Relaxed structures from a DFT study of interstitial F in a stack of amorphous SiO2 between Mo(110) electrodes with 1.8 more O per nm²

They can include metastable forms and reference structures, such as a clean host or a free molecule. Learned potentials proposed many of the starting structures, and made any amorphous part.

A periodic cell (FMo80O88Si42), relaxed in r2SCAN:
211
Lattice="10.3305 0 0 -0.961 10.8722 0 0.6395 -0.0669 28.3016" pbc="T T T"
Mo 0.294 2.507 0.015
Mo 5.157 6.498 0.046
Mo 8.212 0.533 0.138
Mo 2.998 1.773 0.119
Mo 8.05 3.162 0.07
Mo 5.362 3.839 0.068
Mo 2.821 4.348 0.055
Mo 7.792 5.941 0.119
Mo 2.503 7.25 0.066
Mo -0.049 7.846 0.079
Mo 7.416 8.618 0.067
Mo -0.407 10.744 0.057
Mo 2.154 9.919 0.169
Mo 4.438 0.056 2.187
Mo 9.427 1.446 2.231
Mo 6.783 2.164 2.244
Mo 1.506 3.488 2.231
Mo 9.195 4.167 2.244
Mo 6.566 4.854 2.233
Mo 3.929 5.533 2.206
Mo 8.958 6.871 2.215
Mo 6.287 7.583 2.199
Mo 3.682 8.233 2.246
Mo 1.034 8.928 2.239
Mo 8.738 9.588 2.194
Mo 6.069 10.317 2.208
Mo 1.73 0.786 2.281
Mo 4.196 2.796 2.253
Mo 1.271 6.189 2.257
Mo 7.515 8.598 4.442
Mo 8.241 0.449 4.453
Mo 5.611 1.119 4.463
Mo 2.961 1.778 4.465
Mo 0.308 2.484 4.488
Mo 8.014 3.153 4.455
Mo 5.371 3.83 4.483
Mo 2.729 4.501 4.472
Mo 0.079 5.199 4.478
Mo 7.757 5.882 4.467
Mo 5.11 6.544 4.456
Mo 2.486 7.23 4.459
Mo -0.158 7.909 4.461
Mo 4.889 9.26 4.461
Mo 2.244 9.947 4.475
Mo -0.411 10.637 4.47
Mo 4.419 0.082 6.642
Mo 1.738 0.792 6.726
Mo 9.435 1.471 6.736
Mo 4.163 2.802 6.728
Mo 1.515 3.491 6.688
Mo 9.202 4.183 6.697
Mo 6.55 4.849 6.69
Mo 3.896 5.548 6.681
Mo 1.28 6.2 6.728
Mo 8.955 6.9 6.69
Mo 6.339 7.596 6.688
Mo 3.694 8.216 6.719
Mo 1.063 8.925 6.666
Mo 8.725 9.641 6.71
Mo 6.064 10.308 6.681
Mo 6.796 2.149 6.753
Mo 3.043 1.684 8.795
Mo 0.048 5.154 8.816
Mo 4.856 9.473 8.812
Mo 2.271 9.983 8.806
Mo 8.302 0.459 8.905
Mo 5.698 1.137 8.924
Mo 0.208 2.583 8.929
Mo 7.934 3.223 8.929
Mo 5.25 4.001 8.928
Mo 2.643 4.413 8.949
Mo 7.826 5.9 8.866
Mo 5.191 6.568 8.901
Mo -0.181 7.936 8.869
Mo 7.427 8.7 8.853
Mo -0.367 10.447 8.899
Mo 2.579 7.301 8.976
O 1.9 2.743 10.012
O 6.809 7.219 10.036
O 9.435 6.334 10.329
O 9.907 0.741 10.404
O 6.321 2.962 10.528
O 4.06 6.911 10.671
Si 1.214 8.715 10.829
Si 4.218 5.288 10.96
O 2.651 4.899 11.371
O 1.813 9.896 11.804
Si 9.808 6.559 11.919
Si 9.736 0.459 12.01
Si 6.454 3.721 11.994
O 0.618 7.704 12.005
O 8.055 4.192 12.169
O 5.255 4.804 12.165
O 8.222 9.819 12.183
O 0.194 5.184 12.444
O 8.797 1.609 12.624
Si 1.701 4.603 12.647
O 8.51 7.169 12.707
O 0.77 0.563 12.833
O 1.697 3.018 12.955
O 4.053 9.903 13.049
Si 7.966 8.611 13.235
O 6.637 2.761 13.334
Si 8.287 2.979 13.304
Si 2.456 10.128 13.258
O 6.392 8.641 13.586
Si 1.662 1.581 13.701
O 3.074 0.779 13.784
O 2.391 5.381 13.865
Si 5.085 9.374 14.184
O 1.943 9.062 14.392
O 9.181 3.357 14.603
F 8.753 8.935 14.566
O 5.421 10.718 15.023
O 4.311 8.291 15.104
O 0.993 1.88 15.159
Si 2.316 5.28 15.469
O 5.277 2.357 15.559
Si 2.764 8.317 15.59
Si 10.377 3.091 15.723
O 0.983 4.422 15.896
O 3.684 4.544 15.929
Si 6.182 1.077 16.021
O 2.241 6.824 15.966
O 7.675 1.567 16.368
Si 4.859 3.611 16.507
O 6.236 4.426 16.88
O 2.672 9.233 16.918
O 9.756 2.672 17.18
O 5.23 6.787 17.35
O 5.514 0.604 17.421
Si 8.631 1.574 17.663
O 0.275 9.82 17.725
O 9.28 0.119 17.901
O 4.28 2.972 17.879
Si 6.38 5.7 17.872
O 7.935 6.15 18.08
Si 1.832 9.981 18.061
O 3.093 0.688 18.259
Si 4.498 1.457 18.372
Si 9.327 10.022 18.683
Si 4.449 6.674 18.806
O 2.885 6.221 18.891
O 8.683 8.552 18.885
O 7.765 1.838 19.034
O 0.175 6.587 19.097
Si 8.906 6.969 19.135
O 5.558 5.541 19.315
O 4.679 8.091 19.505
O 2.183 9.319 19.472
O 5.2 1.503 19.826
Si 1.581 6.273 19.898
Si 6.755 1.138 20.124
O 5.875 10.385 20.148
O 9.781 10.7 20.096
O 8.357 6.653 20.616
O 1.412 4.873 20.696
Si 5.185 9.031 20.704
Si 2.298 8.937 21.024
O 1.949 7.355 21.05
O 6.336 8.256 21.522
O 7.107 1.682 21.593
O 3.805 9.289 21.553
Si -0.218 10.519 21.68
Si 7.364 7.034 21.816
O 1.161 9.695 21.873
Si 1.28 4.343 22.216
O 6.526 5.743 22.237
O 10.282 3.407 22.343
O 8.795 9.777 22.267
O 0.989 1.013 22.507
O 2.533 3.363 22.633
O 8.223 7.442 23.127
Si 7.417 1.578 23.159
Si 10.358 2.067 23.273
O 4.902 4.187 23.28
O 1.249 5.576 23.276
O 8.972 1.245 23.413
Si 5.776 5.486 23.628
Si 8.374 8.972 23.601
O 7.263 3.031 23.811
O 6.469 0.515 23.927
Si 3.569 3.524 23.865
O 4.848 6.715 24.08
O 7.036 9.383 24.413
O 9.659 9.111 24.582
O 4.345 9.132 24.729
O 3.997 2.247 24.767
O 0.485 2.568 24.751
Si 1.775 5.66 24.829
O 2.954 4.561 24.937
O 6.814 5.262 24.876
Si 5.649 10.098 24.905
O 2.455 7.146 25.057
Si 7.261 3.755 25.235
Si 4.041 7.595 25.164
O 0.488 5.103 25.712
O 8.679 3.599 26.01
Si 10.398 3.48 26.077
O 6.098 3.082 26.168
Si 9.782 9.049 26.16
Si 4.521 2.397 26.335
O 5.714 10.484 26.483
O 4.619 7.448 26.713
O 9.296 7.631 26.841
O 0.931 9.329 26.782
O 8.843 10.149 26.951
O 2.496 5.613 27.238
Mo 6.208 0.921 28.246
Mo 5.535 9.152 28.164
Mo 0.805 5.142 28.297

A periodic cell (Mo80O88Si42), relaxed in r2SCAN:
210
Lattice="10.3305 0 0 -0.961 10.8722 0 0.6395 -0.0669 28.3016" pbc="T T T"
Mo 0.298 2.506 0.019
Mo 0.17 5.208 0.001
Mo 8.216 0.533 0.144
Mo 3.005 1.772 0.124
Mo 8.054 3.163 0.074
Mo 5.37 3.839 0.074
Mo 2.825 4.347 0.063
Mo 7.8 5.943 0.122
Mo 5.161 6.497 0.053
Mo 2.508 7.25 0.073
Mo -0.039 7.85 0.085
Mo 7.418 8.617 0.076
Mo -0.402 10.742 0.06
Mo 2.162 9.921 0.179
Mo 4.444 0.054 2.195
Mo 9.432 1.445 2.237
Mo 1.511 3.487 2.235
Mo 9.2 4.166 2.249
Mo 6.571 4.854 2.24
Mo 3.935 5.532 2.213
Mo 8.962 6.87 2.221
Mo 6.292 7.582 2.206
Mo 1.038 8.926 2.247
Mo 8.742 9.587 2.2
Mo 6.073 10.317 2.216
Mo 1.734 0.785 2.287
Mo 6.788 2.163 2.252
Mo 4.201 2.795 2.26
Mo 1.275 6.188 2.265
Mo 3.687 8.231 2.255
Mo 8.246 0.448 4.461
Mo 5.617 1.118 4.472
Mo 2.967 1.776 4.47
Mo 0.312 2.482 4.495
Mo 8.019 3.152 4.462
Mo 5.377 3.829 4.49
Mo 2.735 4.5 4.479
Mo 0.083 5.199 4.484
Mo 7.763 5.881 4.473
Mo 5.116 6.544 4.464
Mo 2.491 7.23 4.465
Mo -0.154 7.91 4.47
Mo 7.519 8.598 4.45
Mo 4.895 9.259 4.47
Mo 2.249 9.947 4.483
Mo -0.407 10.636 4.477
Mo 4.424 0.078 6.65
Mo 1.743 0.79 6.733
Mo 9.438 1.471 6.744
Mo 4.168 2.8 6.734
Mo 1.52 3.49 6.691
Mo 9.206 4.181 6.707
Mo 6.554 4.848 6.696
Mo 3.9 5.547 6.684
Mo 1.285 6.199 6.735
Mo 8.959 6.9 6.699
Mo 6.345 7.594 6.698
Mo 3.7 8.216 6.728
Mo 1.069 8.925 6.672
Mo 8.728 9.639 6.722
Mo 6.069 10.306 6.695
Mo 6.802 2.147 6.765
Mo 3.05 1.682 8.8
Mo 0.055 5.153 8.823
Mo 4.865 9.475 8.822
Mo 2.279 9.984 8.819
Mo 8.308 0.455 8.922
Mo 5.699 1.143 8.939
Mo 0.213 2.576 8.939
Mo 7.939 3.229 8.941
Mo 5.253 4 8.927
Mo 7.834 5.902 8.875
Mo 5.196 6.567 8.905
Mo -0.172 7.935 8.875
Mo 7.437 8.706 8.884
Mo -0.362 10.454 8.896
Mo 2.646 4.41 8.956
Mo 2.584 7.298 8.977
O 1.908 2.741 10.015
O 6.806 7.21 10.038
O 9.444 6.339 10.322
O 9.929 0.771 10.386
O 6.307 2.946 10.521
O 4.058 6.911 10.67
Si 1.214 8.699 10.84
Si 4.212 5.288 10.963
O 2.644 4.897 11.36
O 1.81 9.897 11.788
Si 9.797 6.56 11.931
Si 9.722 0.438 11.991
Si 6.446 3.708 11.991
O 0.646 7.675 12.004
O 8.046 4.174 12.143
O 8.195 9.802 12.093
O 5.245 4.788 12.159
O 0.184 5.171 12.429
O 8.793 1.605 12.598
Si 1.688 4.594 12.636
O 8.506 7.169 12.697
O 0.755 0.551 12.82
O 1.684 3.009 12.934
O 4.046 9.916 13.035
Si 2.453 10.133 13.248
O 6.634 2.753 13.329
Si 8.285 2.967 13.287
Si 8.04 8.664 13.338
O 6.39 8.665 13.541
Si 1.645 1.573 13.685
O 3.062 0.783 13.766
O 2.388 5.368 13.852
Si 5.093 9.378 14.159
O 1.935 9.068 14.378
O 9.175 3.351 14.587
O 5.4 10.723 15.017
O 0.984 1.878 15.146
O 4.308 8.299 15.084
Si 2.31 5.281 15.458
O 5.265 2.36 15.557
Si 2.765 8.321 15.572
Si 10.37 3.09 15.709
O 0.975 4.423 15.882
O 3.675 4.547 15.928
O 2.238 6.827 15.946
Si 6.171 1.078 16.015
O 7.664 1.572 16.363
Si 4.848 3.611 16.506
O 6.227 4.424 16.882
O 2.665 9.235 16.904
O 9.75 2.673 17.168
O 5.224 6.789 17.341
O 5.511 0.61 17.422
Si 8.623 1.577 17.654
O 0.267 9.836 17.712
O 9.268 0.121 17.897
O 4.267 2.972 17.877
Si 6.375 5.703 17.865
O 7.931 6.152 18.074
Si 1.827 9.978 18.05
O 3.096 0.68 18.275
Si 4.496 1.459 18.373
Si 9.321 10.028 18.674
Si 4.445 6.68 18.797
O 2.881 6.226 18.889
O 8.685 8.554 18.876
O 7.766 1.846 19.031
O 0.17 6.586 19.099
Si 8.902 6.971 19.128
O 5.555 5.551 19.311
O 4.676 8.1 19.492
O 2.159 9.293 19.456
O 5.202 1.515 19.826
Si 1.579 6.274 19.897
Si 6.756 1.145 20.119
O 5.874 10.391 20.142
O 9.771 10.703 20.092
O 8.347 6.66 20.609
O 1.413 4.872 20.694
Si 5.178 9.038 20.692
Si 2.289 8.935 21.013
O 1.948 7.351 21.055
O 6.324 8.261 21.518
O 3.795 9.299 21.537
O 7.111 1.68 21.593
Si -0.223 10.522 21.674
Si 7.354 7.039 21.808
O 1.155 9.696 21.863
Si 1.281 4.344 22.214
O 6.518 5.747 22.233
O 10.282 3.41 22.346
O 8.793 9.781 22.271
O 0.987 1.015 22.503
O 2.533 3.365 22.636
O 8.213 7.444 23.121
Si 7.418 1.577 23.159
Si 10.359 2.068 23.273
O 4.903 4.188 23.287
O 1.249 5.578 23.275
O 8.973 1.247 23.419
Si 5.777 5.489 23.628
Si 8.37 8.97 23.6
O 7.262 3.03 23.813
O 6.471 0.516 23.932
Si 3.568 3.526 23.868
O 4.849 6.716 24.087
O 7.036 9.383 24.418
O 9.653 9.096 24.587
O 4.345 9.133 24.736
O 3.997 2.25 24.772
O 0.488 2.57 24.752
Si 1.775 5.662 24.826
O 2.953 4.563 24.939
O 6.82 5.264 24.874
Si 5.65 10.099 24.909
O 2.456 7.146 25.062
Si 7.263 3.757 25.235
Si 4.041 7.596 25.169
O 0.491 5.106 25.715
O 8.681 3.6 26.013
Si 10.4 3.483 26.076
O 6.1 3.087 26.173
Si 9.776 9.04 26.164
Si 4.524 2.399 26.338
O 5.717 10.483 26.489
O 4.62 7.449 26.72
O 0.925 9.322 26.784
O 9.293 7.623 26.854
O 8.842 10.143 26.957
O 2.502 5.612 27.248
Mo 5.537 9.153 28.169
Mo 6.214 0.921 28.251

A periodic cell (FMo80O88Si42), relaxed in HSE06:
211
Lattice="10.3305 0 0 -0.961 10.8722 0 0.6395 -0.0669 28.3016" pbc="T T T"
Mo 0.18 5.202 0.028
Mo 0.285 2.499 0.052
Mo 8.063 3.156 0.1
Mo 5.369 3.84 0.113
Mo 2.812 4.348 0.107
Mo 5.149 6.505 0.096
Mo 2.501 7.231 0.107
Mo -0.037 7.855 0.114
Mo 7.404 8.623 0.103
Mo -0.402 10.711 0.09
Mo 8.213 0.513 0.177
Mo 3.012 1.796 0.155
Mo 7.812 5.941 0.153
Mo 2.148 9.912 0.231
Mo 4.447 0.041 2.189
Mo 9.429 1.436 2.232
Mo 1.508 3.484 2.239
Mo 6.572 4.845 2.238
Mo 3.937 5.532 2.223
Mo 8.957 6.856 2.222
Mo 6.288 7.573 2.211
Mo 1.033 8.92 2.248
Mo 8.74 9.582 2.209
Mo 6.076 10.315 2.232
Mo 1.727 0.78 2.289
Mo 6.784 2.157 2.254
Mo 4.203 2.791 2.265
Mo 9.198 4.156 2.256
Mo 1.276 6.18 2.269
Mo 3.682 8.224 2.259
Mo 8.241 0.443 4.444
Mo 8.023 3.146 4.443
Mo 5.11 6.537 4.448
Mo 7.516 8.59 4.437
Mo 5.616 1.117 4.459
Mo 2.965 1.771 4.454
Mo 0.308 2.48 4.485
Mo 5.378 3.824 4.475
Mo 2.732 4.495 4.468
Mo 0.082 5.197 4.472
Mo 7.761 5.877 4.465
Mo 2.488 7.228 4.454
Mo -0.153 7.9 4.458
Mo 4.893 9.253 4.456
Mo 2.246 9.946 4.475
Mo -0.41 10.634 4.461
Mo 4.42 0.077 6.62
Mo 3.899 5.543 6.648
Mo 1.066 8.927 6.642
Mo 1.736 0.794 6.702
Mo 9.438 1.465 6.72
Mo 6.8 2.144 6.736
Mo 4.16 2.795 6.703
Mo 1.516 3.491 6.666
Mo 9.206 4.18 6.678
Mo 6.554 4.842 6.66
Mo 1.282 6.194 6.708
Mo 8.959 6.895 6.67
Mo 6.342 7.592 6.665
Mo 3.697 8.209 6.697
Mo 8.731 9.636 6.686
Mo 6.063 10.297 6.654
Mo 3.031 1.685 8.742
Mo 2.264 9.974 8.747
Mo 5.707 1.101 8.846
Mo 0.041 5.158 8.776
Mo 7.836 5.903 8.815
Mo -0.182 7.939 8.827
Mo 7.436 8.686 8.8
Mo 4.855 9.467 8.759
Mo 8.31 0.434 8.859
Mo 0.206 2.602 8.877
Mo 7.938 3.231 8.893
Mo 5.251 4.006 8.882
Mo 2.66 4.404 8.902
Mo 5.194 6.544 8.853
Mo 2.597 7.302 8.919
Mo -0.378 10.436 8.859
O 1.902 2.76 9.938
O 6.8 7.217 9.963
O 9.433 6.345 10.275
O 9.878 0.727 10.355
O 6.35 3.007 10.467
O 4.06 6.902 10.6
Si 1.224 8.735 10.781
Si 4.216 5.284 10.909
O 2.654 4.899 11.332
O 1.838 9.888 11.775
Si 6.462 3.744 11.945
Si 9.807 6.58 11.866
O 0.611 7.725 11.942
Si 9.72 0.467 11.966
O 5.258 4.818 12.113
O 8.056 4.209 12.152
O 8.2 9.837 12.175
O 0.2 5.211 12.391
O 8.797 1.628 12.579
Si 1.697 4.612 12.603
O 8.51 7.19 12.657
O 0.765 0.578 12.766
O 1.683 3.028 12.907
O 4.057 9.922 13.055
Si 7.959 8.618 13.214
Si 2.456 10.133 13.235
O 6.627 2.766 13.272
Si 8.274 2.985 13.27
Si 1.648 1.589 13.65
O 6.389 8.648 13.584
O 3.054 0.783 13.745
O 2.381 5.374 13.832
Si 5.086 9.387 14.186
O 1.945 9.07 14.37
F 8.753 8.918 14.543
O 9.155 3.348 14.583
O 5.432 10.727 15.024
O 0.972 1.884 15.104
O 4.305 8.312 15.107
Si 2.305 5.276 15.434
O 5.299 2.369 15.545
Si 2.753 8.322 15.572
Si 10.363 3.085 15.691
O 0.972 4.416 15.858
O 3.672 4.539 15.894
O 2.237 6.821 15.927
Si 6.186 1.083 16.023
O 7.672 1.563 16.393
Si 4.848 3.617 16.484
O 6.212 4.442 16.875
O 2.637 9.231 16.904
O 9.764 2.658 17.156
O 5.498 0.614 17.409
O 5.218 6.796 17.372
Si 8.638 1.575 17.675
O 0.268 9.848 17.744
O 4.253 2.971 17.843
O 9.274 0.119 17.927
Si 6.363 5.703 17.878
O 7.92 6.145 18.091
Si 1.828 9.982 18.064
O 3.102 0.681 18.283
Si 4.494 1.471 18.362
Si 9.32 10.02 18.703
Si 4.441 6.674 18.826
O 2.876 6.231 18.922
O 8.699 8.539 18.877
O 7.784 1.85 19.054
O 0.157 6.553 19.137
Si 8.894 6.958 19.146
O 5.542 5.532 19.316
O 4.687 8.086 19.527
O 2.177 9.301 19.465
O 5.211 1.554 19.805
Si 1.575 6.272 19.931
Si 6.752 1.163 20.131
O 5.846 10.41 20.145
O 9.75 10.683 20.128
O 8.318 6.666 20.62
O 1.444 4.881 20.747
Si 5.176 9.052 20.708
Si 2.29 8.947 21.024
O 1.924 7.372 21.069
O 6.336 8.302 21.534
O 7.077 1.687 21.615
O 3.794 9.301 21.55
Si -0.218 10.529 21.706
Si 7.337 7.059 21.821
O 1.17 9.723 21.873
O 6.472 5.787 22.242
Si 1.313 4.351 22.265
O 8.822 9.781 22.332
O 10.308 3.428 22.382
O 0.99 1.029 22.518
O 2.558 3.365 22.681
O 8.204 7.444 23.13
Si 7.409 1.572 23.177
Si 10.359 2.078 23.292
O 4.92 4.196 23.335
O 1.286 5.575 23.333
O 8.971 1.262 23.391
Si 8.373 8.956 23.639
Si 5.793 5.498 23.661
O 6.486 0.492 23.948
O 7.248 3.002 23.869
Si 3.593 3.519 23.913
O 4.871 6.703 24.174
O 7.046 9.375 24.458
O 9.643 9.045 24.64
O 4.026 2.24 24.807
O 0.463 2.554 24.784
O 4.356 9.123 24.771
O 6.884 5.274 24.859
Si 1.799 5.642 24.891
Si 5.658 10.091 24.943
O 2.971 4.54 24.994
O 2.476 7.129 25.12
Si 4.051 7.596 25.227
Si 7.268 3.766 25.269
O 0.503 5.083 25.759
Si 10.397 3.463 26.117
O 8.676 3.593 26.058
O 6.071 3.176 26.209
Si 9.763 9.008 26.214
Si 4.543 2.394 26.376
O 5.713 10.474 26.521
O 4.619 7.481 26.788
O 0.912 9.287 26.821
O 9.275 7.602 26.921
O 8.847 10.121 27.013
O 2.496 5.601 27.283
Mo 5.576 9.144 28.187
Mo 6.198 0.902 28.295

A periodic cell (Mo80O88Si42), relaxed in HSE06:
210
Lattice="10.3305 0 0 -0.961 10.8722 0 0.6395 -0.0669 28.3016" pbc="T T T"
Mo 0.186 5.204 0.031
Mo 0.288 2.499 0.058
Mo 8.067 3.159 0.105
Mo 5.373 3.84 0.118
Mo 2.817 4.342 0.113
Mo 5.151 6.501 0.104
Mo 2.5 7.229 0.113
Mo -0.031 7.856 0.126
Mo 7.402 8.626 0.112
Mo -0.4 10.709 0.095
Mo 8.215 0.511 0.185
Mo 3.018 1.794 0.163
Mo 7.817 5.941 0.159
Mo 2.151 9.914 0.238
Mo 4.451 0.039 2.196
Mo 9.431 1.436 2.24
Mo 1.51 3.483 2.244
Mo 6.576 4.843 2.248
Mo 3.941 5.531 2.23
Mo 8.958 6.854 2.23
Mo 6.292 7.572 2.221
Mo 8.742 9.583 2.218
Mo 6.079 10.314 2.24
Mo 1.731 0.78 2.296
Mo 6.787 2.156 2.263
Mo 4.207 2.789 2.272
Mo 9.201 4.154 2.263
Mo 1.28 6.178 2.279
Mo 3.686 8.223 2.265
Mo 1.035 8.919 2.257
Mo 7.52 8.59 4.446
Mo 8.246 0.443 4.455
Mo 5.621 1.117 4.468
Mo 2.971 1.769 4.459
Mo 0.311 2.479 4.494
Mo 8.027 3.145 4.451
Mo 5.383 3.823 4.484
Mo 2.737 4.494 4.476
Mo 0.085 5.196 4.479
Mo 7.766 5.875 4.473
Mo 5.113 6.539 4.457
Mo 2.493 7.227 4.461
Mo -0.149 7.901 4.469
Mo 4.898 9.254 4.465
Mo 2.251 9.945 4.484
Mo -0.407 10.633 4.468
Mo 4.423 0.073 6.629
Mo 1.072 8.927 6.648
Mo 1.74 0.791 6.709
Mo 9.439 1.465 6.728
Mo 6.805 2.141 6.749
Mo 4.164 2.794 6.712
Mo 1.521 3.489 6.669
Mo 9.21 4.178 6.69
Mo 6.557 4.841 6.666
Mo 3.902 5.542 6.651
Mo 1.287 6.192 6.716
Mo 8.961 6.895 6.681
Mo 6.347 7.59 6.676
Mo 3.701 8.209 6.708
Mo 8.733 9.634 6.702
Mo 6.068 10.297 6.67
Mo 3.038 1.685 8.749
Mo 0.049 5.158 8.785
Mo 7.845 5.905 8.826
Mo -0.167 7.939 8.836
Mo 7.446 8.693 8.833
Mo 4.866 9.471 8.768
Mo 2.273 9.979 8.763
Mo 8.316 0.428 8.879
Mo 5.706 1.114 8.866
Mo 0.209 2.59 8.89
Mo 7.944 3.24 8.907
Mo 5.251 4.001 8.878
Mo 2.658 4.398 8.913
Mo 5.202 6.545 8.858
Mo 2.603 7.297 8.917
Mo -0.372 10.445 8.853
O 1.907 2.755 9.945
O 6.799 7.208 9.967
O 9.907 0.766 10.325
O 9.444 6.353 10.265
O 6.328 2.977 10.453
O 4.058 6.9 10.598
Si 1.227 8.711 10.796
Si 4.204 5.282 10.911
O 2.638 4.896 11.312
O 1.837 9.887 11.755
Si 9.704 0.444 11.939
Si 6.447 3.72 11.936
Si 9.791 6.582 11.881
O 0.646 7.686 11.942
O 8.037 4.19 12.118
O 5.24 4.79 12.103
O 8.158 9.824 12.063
O 0.184 5.192 12.371
O 8.8 1.633 12.536
Si 1.679 4.599 12.588
O 8.508 7.194 12.643
O 0.747 0.559 12.748
O 1.664 3.014 12.879
O 4.047 9.935 13.036
Si 8.271 2.974 13.247
Si 2.452 10.137 13.224
O 6.623 2.748 13.26
Si 8.047 8.685 13.326
O 6.389 8.675 13.536
Si 1.624 1.578 13.628
O 3.038 0.786 13.723
O 2.377 5.355 13.812
Si 5.097 9.39 14.153
O 1.935 9.077 14.356
O 9.144 3.342 14.562
O 5.409 10.735 15.009
O 0.957 1.88 15.084
O 4.301 8.321 15.082
Si 2.299 5.274 15.416
O 5.295 2.375 15.54
Si 2.755 8.325 15.551
Si 10.352 3.084 15.672
O 0.964 4.414 15.838
O 3.665 4.541 15.888
O 2.233 6.821 15.899
Si 6.178 1.082 16.011
O 7.666 1.557 16.387
Si 4.843 3.621 16.479
O 6.206 4.447 16.872
O 2.63 9.221 16.893
O 9.754 2.662 17.141
O 5.493 0.617 17.403
O 5.212 6.803 17.365
Si 8.633 1.577 17.667
O 0.265 9.839 17.749
O 4.248 2.975 17.839
O 9.278 0.127 17.931
Si 6.359 5.711 17.87
O 7.915 6.153 18.09
Si 1.828 9.979 18.053
O 3.095 0.682 18.267
Si 4.488 1.472 18.352
Si 9.319 10.024 18.706
Si 4.437 6.681 18.819
O 2.872 6.239 18.918
O 8.692 8.546 18.891
O 7.779 1.854 19.049
O 0.153 6.559 19.136
Si 8.889 6.962 19.145
O 5.538 5.54 19.31
O 4.685 8.091 19.525
O 2.186 9.312 19.461
O 5.203 1.552 19.798
Si 1.571 6.279 19.926
Si 6.745 1.167 20.124
O 5.847 10.414 20.146
O 9.752 10.688 20.132
O 8.318 6.662 20.621
O 1.443 4.889 20.746
Si 5.177 9.055 20.705
Si 2.293 8.953 21.018
O 1.92 7.38 21.064
O 6.337 8.304 21.532
O 7.064 1.691 21.613
O 3.797 9.302 21.551
Si -0.213 10.532 21.708
Si 7.335 7.059 21.818
O 1.177 9.73 21.872
O 6.469 5.789 22.246
Si 1.314 4.357 22.262
O 8.831 9.78 22.34
O 10.311 3.432 22.382
O 0.993 1.031 22.524
O 2.56 3.372 22.682
O 8.2 7.443 23.13
Si 7.406 1.575 23.172
Si 10.358 2.081 23.289
O 4.923 4.197 23.344
O 1.284 5.579 23.334
O 8.969 1.265 23.38
Si 8.375 8.953 23.641
Si 5.794 5.5 23.666
O 7.252 3.003 23.873
Si 3.592 3.522 23.916
O 6.488 0.497 23.953
O 4.873 6.704 24.183
O 7.048 9.378 24.46
O 9.64 9.032 24.65
O 4.022 2.244 24.813
O 0.455 2.558 24.785
O 4.358 9.125 24.781
O 6.883 5.275 24.867
Si 1.798 5.645 24.89
Si 5.661 10.095 24.945
O 2.968 4.542 24.996
O 2.478 7.13 25.128
Si 4.053 7.598 25.234
Si 7.269 3.766 25.272
O 0.506 5.087 25.764
Si 10.396 3.467 26.118
O 8.676 3.597 26.067
O 6.075 3.172 26.215
Si 9.761 9 26.223
Si 4.543 2.394 26.38
O 5.718 10.476 26.526
O 4.619 7.485 26.798
O 0.91 9.281 26.828
O 9.272 7.597 26.938
O 8.85 10.118 27.022
O 2.503 5.597 27.291
Mo 5.581 9.145 28.192
Mo 6.203 0.9 28.299
